Relaxed point defects in GeNaLiMgSe4 (I-4)

Each is one defect in a periodic cell, named by the atoms that it adds and removes. Nearby atoms may have rearranged, and its site needn't be the most stable one. Unless it was free, the lattice is the bulk crystal's, which may come from another functional.

One Li vacancy (Ge6Li5Mg6Na6Se24, charge -1), relaxed in r2SCAN+rVV10:
47
Lattice="9.8015 -3.2672 -4.6624 3.2672 9.8015 -4.6624 9.8015 3.2672 4.6624" pbc="T T T"
Ge 13.041 6.508 -9.277
Se 11.622 5.086 -8.023
Li 13.017 3.247 -6.887
Mg 9.762 6.52 -6.948
Se 11.078 8.568 -6.155
Se 14.983 4.65 -5.988
Se 17.757 8.394 -5.982
Se 11.176 1.807 -5.862
Se 8.38 4.64 -5.893
Na 13.108 6.75 -5.166
Ge 9.823 3.283 -4.596
Na 6.523 6.528 -4.63
Na 12.909 0.078 -4.179
Se 11.355 4.759 -3.537
Se 14.93 8.378 -3.464
Se 15.006 1.932 -3.357
Se 4.612 4.692 -3.36
Se 17.799 4.703 -3.418
Se 8.448 8.383 -3.383
Se 11.069 -1.937 -3.227
Se 8.541 1.969 -3.148
Li 9.865 6.47 -2.372
Li 16.317 6.51 -2.355
Mg 6.546 9.797 -2.408
Mg 13.097 9.789 -2.372
Mg 6.49 3.281 -2.329
Mg 13.129 3.33 -2.287
Se 11.734 1.33 -1.466
Se 7.933 5.149 -1.303
Se 11.711 7.903 -1.329
Se 14.453 11.671 -1.259
Se 18.168 1.388 -1.222
Se 5.007 1.513 -1.157
Se 14.575 5.09 -1.108
Na 9.755 3.083 -0.314
Ge 13.063 0.007 -0.073
Na 9.835 9.786 -0.119
Ge 6.486 0.032 -0.048
Ge 13.07 6.518 0.012
Ge 6.582 6.566 -0.01
Na 16.533 3.222 0.419
Se 11.592 5.084 1.174
Se 7.94 1.38 1.257
Se 14.415 1.365 1.295
Li 6.554 3.264 2.288
Li 13.047 3.307 2.315
Mg 9.788 6.49 2.352

One Mg vacancy (Ge6Li6Mg5Na6Se24, charge -2), relaxed in r2SCAN+rVV10:
47
Lattice="9.8015 -3.2672 -4.6624 3.2672 9.8015 -4.6624 9.8015 3.2672 4.6624" pbc="T T T"
Se 11.664 5.168 -8.081
Mg 9.806 6.498 -6.954
Se 11.145 8.428 -5.955
Se 17.703 8.434 -6.031
Se 11.246 1.833 -5.899
Se 8.417 4.593 -5.944
Se 14.863 4.715 -5.82
Na 6.239 6.475 -5.255
Ge 16.358 3.297 -4.658
Na 13.122 -0.018 -4.567
Ge 9.839 3.251 -4.648
Ge 9.72 9.797 -4.621
Ge 16.335 9.762 -4.624
Na 12.972 6.841 -4.252
Se 17.866 4.763 -3.573
Se 8.222 8.272 -3.557
Se 11.204 -1.873 -3.39
Se 4.687 4.702 -3.44
Se 11.208 4.681 -3.388
Se 8.46 1.886 -3.31
Se 14.977 1.916 -3.33
Se 14.997 8.531 -3.22
Li 16.344 6.516 -2.476
Mg 6.528 3.302 -2.354
Li 3.269 6.562 -2.37
Li 9.833 -0.023 -2.268
Mg 13.082 3.299 -2.285
Li 9.761 6.532 -2.26
Mg 6.512 9.746 -2.33
Se 11.843 7.859 -1.515
Se 14.195 11.734 -1.516
Se 5.115 1.408 -1.331
Se 11.692 1.417 -1.25
Se 18.136 1.527 -1.238
Se 14.569 5.073 -1.202
Se 7.956 5.046 -1.142
Na 10.102 9.904 -0.495
Ge 13.072 6.544 -0.08
Na 16.349 3.27 0.284
Na 9.843 2.964 0.47
Se 14.487 1.373 1.307
Se 11.715 5.155 1.281
Se 7.827 1.161 1.478
Li 6.584 3.242 2.253
Mg 9.81 6.558 2.271
Li 12.998 3.214 2.409
Ge 9.789 3.312 4.586

One Mg vacancy (Ge6Li6Mg5Na6Se24, charge -1, atomic moments summing to 0.6 μB), relaxed in r2SCAN+rVV10:
47
Lattice="9.8015 -3.2672 -4.6624 3.2672 9.8015 -4.6624 9.8015 3.2672 4.6624" pbc="T T T"
Se 11.681 5.169 -8.053
Mg 9.776 6.468 -6.942
Se 11.094 8.473 -6.011
Se 11.25 1.822 -5.863
Se 8.414 4.597 -5.875
Se 14.911 4.641 -5.901
Se 17.695 8.409 -5.891
Na 6.193 6.568 -5.341
Na 13.017 6.651 -4.737
Ge 9.865 3.258 -4.607
Ge 16.241 9.764 -4.587
Na 13.13 -0.001 -4.506
Se 17.899 4.795 -3.628
Se 8.249 8.264 -3.554
Se 4.725 4.75 -3.455
Se 11.239 -1.919 -3.371
Se 11.297 4.699 -3.418
Se 14.996 1.918 -3.33
Se 14.885 8.316 -3.292
Se 8.521 1.929 -3.212
Li 16.389 6.409 -2.351
Li 9.849 -0.053 -2.322
Li 16.363 0.069 -2.276
Mg 6.542 3.333 -2.348
Mg 19.567 3.331 -2.345
Li 3.255 6.526 -2.35
Li 9.814 6.505 -2.339
Mg 6.559 9.72 -2.298
Mg 13.118 3.292 -2.247
Se 12.101 7.869 -1.673
Se 14.098 11.839 -1.63
Se 5.075 1.433 -1.367
Se 11.658 1.407 -1.243
Se 18.086 1.62 -1.106
Se 14.662 4.968 -1.073
Se 7.988 5.057 -1.148
Na 10.207 9.861 -0.515
Ge 19.561 0.078 -0.063
Ge 13.2 6.543 -0.088
Ge 6.399 0.013 0.012
Ge 6.589 6.556 0.002
Na 9.722 3.006 0.342
Na 16.332 3.246 0.678
Se 11.622 5.247 1.122
Se 7.717 1.226 1.483
Se 14.332 1.301 1.463
Li 12.913 3.335 2.303

One Ge vacancy (Ge5Li6Mg6Na6Se24, charge -4), loosely relaxed in r2SCAN+rVV10:
47
Lattice="9.8015 -3.2672 -4.6624 3.2672 9.8015 -4.6624 9.8015 3.2672 4.6624" pbc="T T T"
Se 11.564 5.048 -7.956
Li 12.878 3.24 -7.05
Mg 9.721 6.298 -7.053
Mg 16.384 6.728 -7.035
Se 15.126 4.505 -6.319
Se 11.031 8.473 -6.181
Na 13.078 6.492 -5.952
Se 17.846 8.597 -6.008
Se 11.098 1.821 -5.836
Se 8.189 4.68 -5.731
Ge 9.794 9.774 -4.684
Na 12.954 -0.072 -4.557
Ge 9.774 3.324 -4.623
Na 6.383 6.753 -4.62
Se 14.885 8.143 -3.782
Se 17.776 4.906 -3.665
Se 11.294 4.813 -3.569
Se 14.83 2.002 -3.518
Se 11.266 -1.879 -3.375
Se 4.731 4.689 -3.353
Se 8.414 8.391 -3.372
Se 8.482 1.918 -3.235
Li 10.015 -0.047 -2.4
Li 16.397 0.247 -2.418
Li 16.274 6.505 -2.353
Mg 13.277 9.613 -2.418
Mg 13.013 3.359 -2.32
Mg 19.373 3.364 -2.313
Li 9.8 6.451 -2.29
Mg 6.581 3.296 -2.248
Se 18.125 1.538 -1.362
Se 14.361 11.491 -1.373
Se 11.792 7.791 -1.299
Se 5.118 1.448 -1.221
Se 11.6 1.581 -1.119
Se 14.565 4.998 -1.084
Se 8.068 4.991 -1.015
Na 10.094 10.008 -0.367
Ge 6.579 6.586 -0.08
Ge 13.039 0.019 -0.049
Ge 13.15 6.481 0.102
Na 16.509 3.043 0.319
Na 9.798 3.274 1.232
Se 7.899 1.179 1.435
Se 14.4 1.298 1.384
Se 11.757 5.3 1.548
Li 12.918 3.117 2.535

One Ge vacancy (Ge5Li6Mg6Na6Se24, charge -3, atomic moments summing to 0.6 μB), relaxed in r2SCAN+rVV10:
47
Lattice="9.8015 -3.2672 -4.6624 3.2672 9.8015 -4.6624 9.8015 3.2672 4.6624" pbc="T T T"
Se 12.031 5.011 -8.161
Se 11.2 8.502 -6.345
Se 15.256 4.552 -6.231
Se 8.556 4.753 -6.239
Se 11.1 1.83 -6.005
Na 13.189 6.533 -5.868
Se 17.979 8.479 -5.674
Na 6.557 6.647 -5.205
Ge 9.836 3.432 -4.816
Ge 16.302 9.806 -4.605
Na 19.768 6.471 -4
Se 11.379 4.835 -3.68
Se 14.753 1.9 -3.569
Se 14.806 8.213 -3.623
Se 8.407 8.312 -3.6
Mg 19.994 10.034 -3.567
Se 11.606 -1.822 -3.482
Se 8.541 2.038 -3.411
Se 4.763 4.649 -3.436
Se 17.623 4.689 -3.309
Li 10.064 -0.03 -2.625
Mg 12.958 3.299 -2.356
Li 9.791 6.418 -2.391
Mg 6.646 3.313 -2.256
Li 3.34 6.448 -2.29
Mg 12.999 9.551 -2.314
Mg 6.828 9.952 -2.329
Li 16.258 6.575 -2.231
Mg 19.275 3.18 -1.985
Se 5.178 1.367 -1.45
Se 11.599 1.473 -1.16
Se 14.035 11.476 -1.152
Se 14.358 5.06 -1.113
Se 11.533 7.825 -1.084
Li 2.522 0.349 -0.976
Se 17.704 1.554 -0.975
Se 8.103 4.971 -0.953
Na 3.286 3.302 -0.296
Ge 6.57 -0.099 -0.204
Ge 6.571 6.512 0.007
Ge 12.983 6.471 0.184
Na 16.135 3.432 0.517
Na 9.962 3.027 0.877
Se 7.829 1.182 1.303
Se 14.295 1.298 1.531
Se 11.623 5.212 1.666
Li 6.502 3.396 2.218

One interstitial Se atom (Ge6Li6Mg6Na6Se25, charge -2), relaxed in r2SCAN+rVV10:
49
Lattice="9.8015 -3.2672 -4.6624 3.2672 9.8015 -4.6624 9.8015 3.2672 4.6624" pbc="T T T"
Ge 12.986 6.594 -9.106
Se 11.627 5.154 -7.825
Mg 16.307 6.678 -6.96
Mg 9.752 6.634 -6.93
Se 10.962 1.841 -6.119
Se 14.835 4.814 -5.903
Se 8.305 4.772 -5.836
Se 17.9 8.377 -5.845
Se 11.249 8.352 -5.748
Ge 9.738 3.273 -4.711
Na 6.524 6.452 -4.138
Na 13.086 6.694 -3.992
Se 15.034 1.738 -3.68
Se 11.21 -1.695 -3.393
Se 11.246 4.547 -3.448
Se 17.708 4.67 -3.426
Se 15.048 8.663 -3.352
Se 8.4 1.956 -3.272
Se 4.566 4.519 -3.29
Se 8.428 8.575 -3.284
Mg 13.285 3.209 -2.536
Li 3.261 6.474 -2.354
Li 16.37 6.637 -2.434
Li 10.008 6.685 -2.446
Mg 13.14 10.168 -2.433
Mg 19.355 3.036 -2.299
Li 9.76 0.009 -2.207
Mg 6.486 3.366 -2.143
Se 11.788 8.24 -1.751
Se 14.52 5.176 -1.608
Se 7.903 5.404 -1.604
Se 11.882 1.359 -1.495
Se 5.189 1.28 -1.362
Na 9.89 3.39 -0.924
Se 17.9 1.477 -0.788
Se 14.472 11.611 -0.832
Na 3.24 3.327 -0.443
Ge 6.537 6.635 -0.137
Ge 13.22 0.081 -0.044
Se 11.2 6.277 0.007
Na 10.019 9.579 -0.003
Ge 6.621 0.09 0.077
Na 16.15 3.593 0.188
Ge 13.451 5.576 0.617
Se 8.098 1.743 0.94
Se 14.473 1.543 1.292
Se 10.773 4.26 1.566
Li 6.645 3.304 2.348
Li 12.901 3.225 2.428

One interstitial Se atom (Ge6Li6Mg6Na6Se25, charge -1, atomic moments summing to 0.6 μB), loosely relaxed in r2SCAN+rVV10:
49
Lattice="9.8015 -3.2672 -4.6624 3.2672 9.8015 -4.6624 9.8015 3.2672 4.6624" pbc="T T T"
Ge 13.064 6.594 -9.19
Se 11.711 5.341 -7.737
Mg 16.338 6.644 -6.941
Mg 9.745 6.711 -6.92
Se 11.131 1.933 -6.114
Se 8.393 4.721 -5.935
Se 14.917 4.759 -5.9
Se 11.322 8.345 -5.726
Se 17.81 8.332 -5.697
Ge 9.812 3.266 -4.705
Ge 16.347 9.81 -4.577
Na 6.522 6.344 -4.396
Na 13.166 6.449 -4.279
Na 19.526 6.642 -3.935
Se 8.152 8.648 -3.821
Se 14.925 1.657 -3.671
Se 11.32 -1.722 -3.484
Se 8.425 1.897 -3.409
Se 4.616 4.626 -3.286
Se 11.18 4.569 -3.322
Se 17.616 4.534 -3.211
Se 14.935 8.509 -3.2
Li 9.746 6.838 -2.77
Mg 13.14 3.063 -2.481
Li 9.792 -0.05 -2.357
Li 3.309 6.598 -2.439
Mg 12.966 9.988 -2.405
Mg 6.631 3.416 -2.324
Li 16.298 6.531 -2.269
Li 16.303 0.002 -2.232
Se 5.357 1.302 -1.732
Li 3.425 -0.416 -1.537
Se 14.392 5.053 -1.545
Se 7.976 5.394 -1.491
Se 10.99 8.667 -1.535
Se 11.696 1.314 -1.298
Se 18.166 1.415 -1.16
Se 14.345 11.426 -0.865
Na 3.298 3.171 -0.666
Na 10.006 3.543 -0.435
Se 11.178 6.694 -0.183
Ge 6.629 0.158 -0.131
Na 16.309 3.433 -0.122
Ge 6.514 6.549 -0.045
Ge 13.333 5.828 0.537
Se 7.974 1.707 1.043
Se 14.452 1.525 1.252
Se 11.64 4.489 1.83
Mg 9.882 6.383 2.189

One interstitial Na atom (Ge6Li6Mg6Na7Se24, charge +1), relaxed in r2SCAN+rVV10:
49
Lattice="9.8015 -3.2672 -4.6624 3.2672 9.8015 -4.6624 9.8015 3.2672 4.6624" pbc="T T T"
Mg 9.761 6.359 -7.013
Li 13.088 3.254 -6.366
Se 17.631 8.537 -6.218
Se 11.07 8.424 -6.137
Se 8.394 4.537 -5.86
Se 15.061 4.71 -5.893
Se 11.175 1.589 -5.544
Na 13.094 6.666 -4.996
Na 6.509 6.53 -4.869
Ge 9.801 3.23 -4.514
Na 13.123 -0.053 -4.074
Se 11.358 4.7 -3.53
Se 18.048 4.74 -3.5
Se 14.99 8.29 -3.492
Se 4.53 4.804 -3.412
Se 21.405 8.162 -3.388
Se 8.409 8.348 -3.438
Se 11.026 -2.017 -3.301
Se 15.084 2.015 -3.331
Se 8.406 1.995 -3.093
Mg 13.162 9.738 -2.467
Mg 6.516 9.779 -2.466
Li 9.792 0.013 -2.371
Li 9.805 6.392 -2.433
Li 16.422 6.396 -2.4
Mg 13.147 3.33 -2.28
Mg 6.37 3.377 -2.296
Mg 19.502 3.085 -2.098
Se 11.811 7.758 -1.56
Se 14.394 11.693 -1.373
Se 11.681 1.425 -1.319
Se 7.944 5.105 -1.271
Se 5.001 1.455 -1.226
Se 18.004 1.296 -1.111
Se 14.647 5.025 -1.072
Na 9.691 9.816 -1.089
Ge 6.467 -0.016 -0.1
Ge 13.045 -0.012 -0.055
Na 9.762 3.205 -0.077
Ge 13.143 6.479 -0.046
Ge 6.704 6.613 0.013
Ge 12.96 12.921 0.019
Na 16.369 3.195 0.55
Na 11.255 8.597 1.056
Se 7.927 1.293 1.227
Se 11.605 5.181 1.21
Se 14.376 1.259 1.391
Li 6.574 3.273 2.121
Li 13.01 3.313 2.246

One interstitial Mg atom (Ge6Li6Mg7Na6Se24, charge +2), relaxed in r2SCAN+rVV10:
49
Lattice="9.8015 -3.2672 -4.6624 3.2672 9.8015 -4.6624 9.8015 3.2672 4.6624" pbc="T T T"
Se 11.783 5.071 -7.954
Mg 9.754 6.473 -7.19
Se 10.945 8.564 -6.319
Se 11.293 1.804 -5.88
Se 17.669 8.146 -5.757
Se 15.104 4.736 -5.594
Na 12.842 6.649 -5.406
Na 6.602 6.599 -5.274
Ge 9.834 3.287 -4.762
Na 12.973 -0.021 -4.311
Na 19.675 6.41 -4.207
Se 11.228 4.799 -3.618
Se 8.386 8.2 -3.556
Se 14.65 8.443 -3.617
Se 8.318 1.993 -3.463
Se 4.945 4.685 -3.549
Mg 15.915 6.247 -3.48
Se 11.156 -2.002 -3.291
Se 14.982 1.781 -3.297
Se 17.768 4.506 -3.148
Li 9.726 0.033 -2.488
Mg 13.064 3.33 -2.536
Mg 6.6 9.651 -2.499
Li 9.867 6.524 -2.331
Mg 12.877 9.849 -2.348
Li 16.275 -0.193 -2.208
Li 3.468 6.471 -2.247
Mg 6.515 3.241 -1.955
Se 18.206 7.736 -1.615
Se 11.672 1.39 -1.53
Se 14.382 11.711 -1.461
Se 14.492 5.208 -1.393
Se 18.187 1.332 -1.255
Se 4.902 1.435 -1.211
Se 8.072 5.085 -1.197
Se 11.604 8.006 -1.183
Li 16.428 6.511 -0.283
Ge 12.949 -0.032 -0.156
Ge 6.379 -0.029 -0.115
Ge 13.112 6.638 -0.033
Ge 13.064 13.005 -0.019
Na 16.32 3.133 0.081
Ge 6.681 6.356 0.147
Na 9.935 3.163 0.158
Se 7.817 1.381 1.104
Se 14.32 1.294 1.209
Se 11.795 5.155 1.216
Li 13.062 3.25 2.226
Mg 9.949 6.4 2.463

One interstitial Ge atom (Ge7Li6Mg6Na6Se24, charge +2), relaxed in r2SCAN+rVV10:
49
Lattice="9.8015 -3.2672 -4.6624 3.2672 9.8015 -4.6624 9.8015 3.2672 4.6624" pbc="T T T"
Mg 9.96 6.509 -6.988
Se 17.587 8.45 -6.125
Se 11.158 1.863 -5.763
Se 14.749 4.788 -5.792
Se 11.294 8.312 -5.833
Se 8.567 4.552 -5.746
Na 6.442 6.61 -5.145
Ge 16.151 3.257 -4.698
Ge 9.759 9.73 -4.725
Ge 16.373 9.742 -4.596
Ge 9.877 3.204 -4.227
Na 13.076 6.598 -4.164
Se 21.341 8.321 -3.768
Se 17.87 4.735 -3.714
Se 4.696 4.808 -3.467
Se 8.324 8.326 -3.46
Se 11.134 -1.86 -3.406
Se 14.882 1.87 -3.32
Se 15.11 8.383 -3.166
Se 8.436 1.854 -3.057
Se 11.228 4.65 -3.061
Ge 19.628 6.491 -2.825
Mg 13.107 9.846 -2.461
Li 3.28 6.644 -2.41
Mg 6.423 9.723 -2.385
Li 16.316 0.007 -2.348
Mg 6.415 3.3 -2.315
Li 16.357 6.338 -2.319
Li 9.692 6.541 -2.217
Li 9.879 -0.053 -2.148
Mg 13.122 3.217 -2.056
Se 11.813 7.825 -1.511
Se 14.378 11.839 -1.479
Se 5.11 1.283 -1.41
Se 18.049 1.531 -1.268
Se 7.796 5.152 -1.258
Na 9.794 9.775 -1.151
Se 14.596 5.046 -1.058
Se 11.642 1.409 -1.025
Ge 13.137 6.587 -0.008
Na 3.41 3.073 0.123
Na 9.732 3.348 0.068
Na 16.373 3.237 0.454
Se 7.847 1.362 1.235
Se 11.704 5.254 1.299
Se 14.522 1.258 1.405
Li 13.053 3.25 2.089
Mg 9.726 6.499 2.27
Ge 9.774 3.408 4.519

One interstitial Ge atom (Ge7Li6Mg6Na6Se24, charge +3, atomic moments summing to 0.7 μB), relaxed in r2SCAN+rVV10:
49
Lattice="9.8015 -3.2672 -4.6624 3.2672 9.8015 -4.6624 9.8015 3.2672 4.6624" pbc="T T T"
Mg 9.943 6.537 -6.974
Se 17.577 8.457 -6.184
Se 11.288 8.343 -5.859
Se 11.148 1.89 -5.793
Se 8.568 4.537 -5.794
Se 14.784 4.829 -5.773
Na 6.437 6.633 -5.234
Ge 16.13 3.257 -4.732
Ge 9.751 9.737 -4.734
Ge 16.361 9.731 -4.633
Na 13.221 -0.235 -4.372
Ge 9.87 3.228 -4.212
Na 13.045 6.612 -4.177
Se 18.015 4.821 -3.718
Se 21.318 8.229 -3.643
Se 4.751 4.836 -3.496
Se 8.324 8.295 -3.499
Se 11.049 -1.952 -3.393
Se 14.923 1.939 -3.267
Se 15.108 8.366 -3.207
Se 8.424 1.88 -3.055
Se 11.218 4.684 -3.068
Ge 19.629 6.49 -2.786
Mg 13.091 9.796 -2.506
Li 3.354 6.6 -2.363
Mg 6.45 9.708 -2.445
Mg 6.415 3.328 -2.278
Li 16.337 6.321 -2.33
Li 9.853 -0.04 -2.184
Li 9.7 6.557 -2.213
Mg 13.099 3.259 -2.031
Se 11.813 7.822 -1.489
Se 14.333 11.824 -1.539
Se 5.094 1.316 -1.382
Se 17.985 1.511 -1.245
Se 7.844 5.166 -1.182
Na 9.785 9.767 -1.204
Se 11.64 1.388 -1.086
Se 14.6 5.048 -1.033
Ge 13.157 6.603 0.008
Na 9.794 3.305 0.118
Na 16.329 3.254 0.527
Se 7.852 1.35 1.229
Se 11.732 5.263 1.324
Se 14.49 1.243 1.395
Li 13.072 3.265 2.108
Li 6.516 3.253 2.251
Mg 9.73 6.458 2.291
Ge 9.743 3.38 4.447

Se in place of one Na atom (Ge6Li6Mg6Na5Se25, charge +1), loosely relaxed in r2SCAN+rVV10:
48
Lattice="9.8015 -3.2672 -4.6624 3.2672 9.8015 -4.6624 9.8015 3.2672 4.6624" pbc="T T T"
Mg 9.782 6.385 -7.17
Mg 16.106 6.618 -6.822
Se 17.597 8.552 -6.095
Se 11.268 1.95 -5.981
Se 8.334 4.657 -5.991
Se 14.81 4.644 -5.795
Se 11.12 8.121 -5.694
Ge 9.75 3.233 -4.796
Se 12.451 6.231 -4.739
Na 6.575 6.582 -4.69
Ge 16.34 3.25 -4.602
Ge 9.731 9.738 -4.41
Se 21.406 8.343 -3.671
Se 14.854 8.409 -3.664
Se 11.157 -1.833 -3.511
Se 14.925 1.821 -3.386
Se 8.516 1.865 -3.356
Se 17.72 4.741 -3.405
Se 11.12 4.77 -3.394
Se 4.809 4.679 -3.315
Se 8.255 8.424 -3.157
Li 3.264 6.589 -2.511
Li 16.206 6.589 -2.475
Li 16.336 0.003 -2.317
Mg 6.669 3.263 -2.267
Mg 13.155 3.303 -2.303
Mg 13.118 9.66 -2.269
Li 9.909 -0.075 -2.128
Li 9.745 6.639 -2.118
Se 18.254 1.424 -1.464
Se 5.35 1.212 -1.35
Se 14.481 11.652 -1.371
Se 11.583 1.638 -1.187
Se 14.522 5.15 -1.215
Se 8.029 5.09 -1.109
Se 11.7 7.904 -1.086
Na 9.662 9.846 -0.364
Na 3.327 3.159 -0.254
Ge 13.028 0.14 -0.058
Na 16.427 3.293 -0.113
Ge 13.177 6.537 0.112
Na 9.856 3.289 0.599
Se 14.528 1.416 1.243
Se 7.912 1.277 1.469
Se 11.868 5.209 1.533
Mg 9.856 6.641 2.245
Li 13.149 3.192 2.367
Ge 9.789 3.276 4.534

Se in place of one Na atom (Ge6Li6Mg6Na5Se25, charge -1), relaxed in r2SCAN+rVV10:
48
Lattice="9.8015 -3.2672 -4.6624 3.2672 9.8015 -4.6624 9.8015 3.2672 4.6624" pbc="T T T"
Li 13.078 3.347 -7.031
Mg 10.002 6.299 -6.803
Mg 16.138 6.504 -6.847
Se 11.057 8.744 -6.164
Se 17.613 8.476 -6.069
Se 8.408 4.435 -6.028
Se 11.344 1.804 -5.827
Se 14.818 4.683 -5.65
Na 6.684 6.543 -4.975
Ge 9.782 3.114 -4.659
Se 11.39 6.583 -4.689
Ge 16.359 9.838 -4.601
Na 13.094 0.02 -4.162
Se 21.41 8.293 -3.705
Se 14.876 8.367 -3.553
Se 17.863 4.701 -3.489
Se 4.789 4.78 -3.46
Se 11.102 -1.924 -3.382
Se 8.288 8.515 -3.376
Se 8.42 1.73 -3.348
Se 15.165 1.854 -3.277
Se 11.112 4.452 -3.2
Li 9.888 6.686 -2.597
Mg 13.292 3.348 -2.451
Li 16.258 6.453 -2.536
Mg 6.593 3.301 -2.381
Mg 13.079 9.702 -2.33
Li 16.425 -0.074 -2.196
Li 9.986 0.041 -2.122
Se 18.304 1.434 -1.43
Se 8.03 5.183 -1.365
Se 14.494 11.685 -1.427
Se 5.037 1.631 -1.178
Se 11.825 1.569 -1.221
Se 14.59 5.124 -1.173
Se 11.688 7.902 -1.171
Na 9.704 9.811 -0.399
Ge 6.409 0.15 0.007
Na 16.385 3.107 -0.007
Ge 6.626 6.528 -0.033
Ge 13.168 6.563 0.041
Na 9.837 3.324 0.141
Se 7.936 1.367 1.327
Se 11.816 5.139 1.325
Se 14.607 1.232 1.425
Li 13.227 3.253 2.315
Mg 9.946 6.599 2.253
Ge 9.806 3.245 4.542

Se in place of one Li atom (Ge6Li5Mg6Na6Se25, charge +1), relaxed in r2SCAN+rVV10:
48
Lattice="9.8015 -3.2672 -4.6624 3.2672 9.8015 -4.6624 9.8015 3.2672 4.6624" pbc="T T T"
Mg 9.67 6.488 -7.161
Li 12.96 3.306 -6.957
Mg 16.296 6.581 -6.68
Se 17.809 8.484 -6.015
Se 11.185 1.837 -5.847
Se 8.341 4.74 -5.848
Se 14.814 4.736 -5.806
Se 10.995 7.992 -5.469
Ge 9.754 3.276 -4.656
Ge 16.342 3.34 -4.662
Ge 9.76 9.883 -4.471
Na 12.988 0.144 -4.158
Na 6.594 6.478 -4.18
Na 13.22 6.495 -3.975
Se 8.184 1.936 -3.47
Se 17.852 4.697 -3.455
Se 21.355 8.342 -3.507
Se 15.168 8.549 -3.407
Se 10.963 -1.944 -3.263
Se 15.088 1.944 -3.274
Se 11.13 4.6 -3.285
Se 4.525 4.654 -3.293
Se 8.455 8.514 -3.088
Se 9.062 -0.649 -2.512
Li 16.486 6.599 -2.415
Mg 13.261 9.882 -2.361
Mg 13.149 3.323 -2.288
Li 9.845 6.53 -2.265
Mg 6.362 3.265 -2.242
Se 11.79 1.349 -1.52
Se 18.34 1.299 -1.508
Se 7.795 5.237 -1.436
Se 14.536 5.282 -1.423
Se 11.796 7.97 -1.445
Se 5.038 1.406 -1.079
Se 14.657 11.633 -1.091
Na 9.819 3.264 -0.634
Na 16.473 3.275 -0.552
Na 9.828 9.734 -0.31
Ge 13.197 0.165 -0.102
Ge 13.093 6.56 -0.077
Ge 13.001 12.949 -0.102
Se 11.66 5.049 1.016
Se 8.139 1.46 1.112
Se 14.63 1.626 1.075
Li 6.639 3.216 2.169
Mg 9.936 6.508 2.207
Li 13.083 3.289 2.269

Se in place of one Li atom (Ge6Li5Mg6Na6Se25, charge -1), loosely relaxed in r2SCAN+rVV10:
48
Lattice="9.8015 -3.2672 -4.6624 3.2672 9.8015 -4.6624 9.8015 3.2672 4.6624" pbc="T T T"
Li 13.031 3.387 -7.057
Mg 9.789 6.393 -7.062
Mg 15.981 6.77 -6.968
Se 11.207 1.933 -6.023
Se 17.686 8.408 -5.919
Se 14.768 4.812 -5.817
Se 8.448 4.647 -5.723
Se 12.83 8.826 -5.495
Se 10.716 7.893 -5.124
Na 6.367 6.581 -4.833
Ge 16.319 3.378 -4.745
Ge 9.897 3.215 -4.537
Ge 9.469 9.88 -4.526
Ge 16.514 9.871 -4.524
Se 11.232 -1.739 -3.874
Na 13.45 6.494 -3.839
Se 17.867 4.732 -3.573
Se 21.468 8.455 -3.576
Se 14.947 1.924 -3.47
Se 4.629 4.667 -3.37
Se 7.998 8.544 -3.284
Se 8.591 1.827 -3.167
Se 11.285 4.578 -3.226
Mg 13.08 9.734 -3.013
Se 15.433 8.602 -2.872
Li 9.791 6.639 -2.636
Mg 6.61 3.281 -2.468
Li 16.195 0.073 -2.332
Li 16.602 6.461 -2.302
Mg 13.148 3.196 -2.166
Se 14.291 11.611 -1.571
Se 5.124 1.393 -1.468
Se 18.141 1.444 -1.522
Se 11.833 7.902 -1.539
Se 7.868 5.26 -1.426
Se 14.609 5.145 -1.28
Se 11.753 1.302 -1.168
Na 9.956 9.822 -0.488
Na 9.662 3.202 -0.287
Na 3.366 3.391 -0.287
Ge 13.112 6.561 -0.098
Na 16.598 3.374 0.009
Se 11.654 5.127 1.065
Se 14.715 1.548 1.238
Se 7.689 1.429 1.335
Mg 9.863 6.549 2.236
Li 12.971 3.254 2.282
Ge 9.781 3.318 4.392

Se in place of one Li atom (Ge6Li5Mg6Na6Se25, charge +2, atomic moments summing to 0.6 μB), relaxed in r2SCAN+rVV10:
48
Lattice="9.8015 -3.2672 -4.6624 3.2672 9.8015 -4.6624 9.8015 3.2672 4.6624" pbc="T T T"
Mg 9.633 6.438 -7.238
Li 12.964 3.266 -6.915
Mg 16.407 6.448 -6.7
Se 17.805 8.443 -6.024
Se 11.2 1.796 -5.784
Se 8.349 4.705 -5.841
Se 14.821 4.707 -5.79
Se 11.068 8.222 -5.745
Ge 9.762 3.25 -4.641
Ge 16.34 3.323 -4.636
Na 13.072 0.07 -4.195
Na 6.588 6.465 -4.237
Na 13.137 6.5 -4.061
Se 17.849 4.698 -3.454
Se 21.382 8.32 -3.455
Se 8.147 1.913 -3.441
Se 15.097 8.504 -3.398
Se 4.512 4.674 -3.349
Se 11.125 -2.019 -3.247
Se 15.101 1.911 -3.237
Se 11.095 4.586 -3.249
Se 8.534 8.457 -3.239
Se 9.411 -0.384 -2.467
Mg 13.145 3.321 -2.393
Li 16.456 6.578 -2.415
Mg 13.23 9.893 -2.332
Mg 6.318 3.316 -2.22
Li 9.836 6.524 -2.217
Se 11.733 1.326 -1.496
Se 11.772 7.959 -1.483
Se 7.79 5.244 -1.433
Se 14.486 5.272 -1.444
Se 18.31 1.378 -1.31
Se 4.998 1.438 -1.125
Se 14.636 11.653 -1.1
Na 9.821 3.347 -0.548
Na 16.337 3.306 -0.532
Na 9.86 9.721 -0.293
Ge 13.148 0.054 -0.094
Ge 13.059 6.56 -0.092
Ge 13.017 12.951 -0.035
Ge 6.495 0.172 0.129
Se 11.635 5.069 1.041
Se 8.14 1.503 1.11
Se 14.536 1.578 1.054
Mg 9.912 6.51 2.248
Li 6.691 3.231 2.283
Li 13.041 3.295 2.263
